Relaxed point defects in HfGe2 (Fddd)

Each is one defect in a periodic cell, named by the atoms that it adds and removes. Nearby atoms may have rearranged, and its site needn't be the most stable one. Unless it was free, the lattice is the bulk crystal's, which may come from another functional.

One Hf vacancy (Ge32Hf15), relaxed in r2SCAN:
47
Lattice="-8.9112 5.2168 0 8.9112 5.2168 0 0 -5.2168 -9.0759" pbc="T T T"
Ge 1.421 -2.619 -9.055
Ge -1.421 2.619 -9.055
Hf 4.456 2.608 -9.067
Ge 8.175 1.188 -6.882
Ge 0.736 4.029 -6.882
Hf -2.205 -1.332 -6.828
Ge 0.768 -1.309 -6.802
Ge 3.664 -1.298 -6.819
Hf -6.652 1.306 -6.78
Ge -3.664 1.298 -6.819
Ge -0.768 1.309 -6.802
Hf 2.205 1.332 -6.828
Ge 5.249 1.311 -6.807
Hf -2.259 3.91 -6.78
Ge 3.663 3.906 -6.807
Hf -4.456 -0.001 -4.538
Ge -1.426 -0.018 -4.549
Ge 1.426 0.018 -4.549
Hf 4.456 0.001 -4.538
Hf -8.898 2.608 -4.538
Ge -5.909 2.608 -4.538
Ge -3.002 2.608 -4.538
Hf -0.014 2.608 -4.538
Ge 2.969 2.608 -4.538
Ge 5.942 2.608 -4.538
Ge -1.426 5.235 -4.527
Ge 1.426 5.198 -4.527
Hf -2.259 1.306 -2.296
Ge 3.663 1.311 -2.269
Hf -6.652 3.91 -2.296
Ge -3.664 3.919 -2.256
Ge -0.768 3.908 -2.274
Ge 5.249 3.906 -2.269
Ge 0.768 6.526 -2.274
Ge 3.664 6.514 -2.256
Ge 0.736 1.188 -2.194
Hf 2.205 3.885 -2.248
Ge 8.175 4.029 -2.194
Hf -2.205 6.549 -2.248
Ge -1.421 2.598 -0.021
Hf 4.456 2.608 -0.009
Ge -5.897 5.217 0
Ge -3.016 5.217 0
Hf 0 5.217 0
Ge 3.016 5.217 0
Ge 5.897 5.217 0
Ge 1.421 7.836 -0.021

One Ge vacancy (Ge31Hf16), relaxed in r2SCAN:
47
Lattice="-8.9112 5.2168 0 8.9112 5.2168 0 0 -5.2168 -9.0759" pbc="T T T"
Ge -1.476 2.584 -9.067
Hf 4.431 2.572 -9.071
Ge 1.529 2.778 -9.039
Ge -3.757 1.268 -6.851
Ge 3.614 3.961 -6.851
Ge 0.765 -1.363 -6.848
Hf -2.252 -1.293 -6.811
Ge 3.639 -1.286 -6.81
Hf -6.703 1.283 -6.783
Ge -0.803 1.295 -6.817
Hf 2.184 1.311 -6.815
Ge 5.192 1.319 -6.804
Ge 8.075 1.317 -6.812
Hf -2.263 3.905 -6.814
Ge 0.788 3.95 -6.818
Ge 1.412 -0.014 -4.57
Ge -1.47 0.009 -4.544
Hf 4.437 -0.002 -4.543
Ge -5.918 2.608 -4.538
Ge -3.05 2.608 -4.538
Hf -0.02 2.608 -4.538
Ge 3.029 2.608 -4.538
Ge 5.878 2.608 -4.538
Hf 8.884 2.608 -4.538
Ge -1.47 5.206 -4.532
Ge 1.412 5.229 -4.506
Hf 4.437 5.217 -4.533
Hf -2.263 1.31 -2.262
Ge 0.788 1.265 -2.259
Hf -6.703 3.932 -2.294
Ge -0.803 3.921 -2.26
Hf 2.184 3.905 -2.262
Ge 5.192 3.897 -2.272
Ge 8.075 3.898 -2.264
Hf -2.252 6.508 -2.266
Ge 3.639 6.502 -2.266
Ge 3.614 1.255 -2.226
Ge -3.757 3.947 -2.226
Ge 0.765 6.579 -2.229
Ge 1.529 2.438 -0.037
Ge -1.476 2.631 -0.01
Hf 4.431 2.644 -0.006
Ge -3.134 5.216 0
Hf -0.014 5.216 0
Ge 2.951 5.216 0
Ge 5.842 5.216 0
Hf 8.812 5.216 0
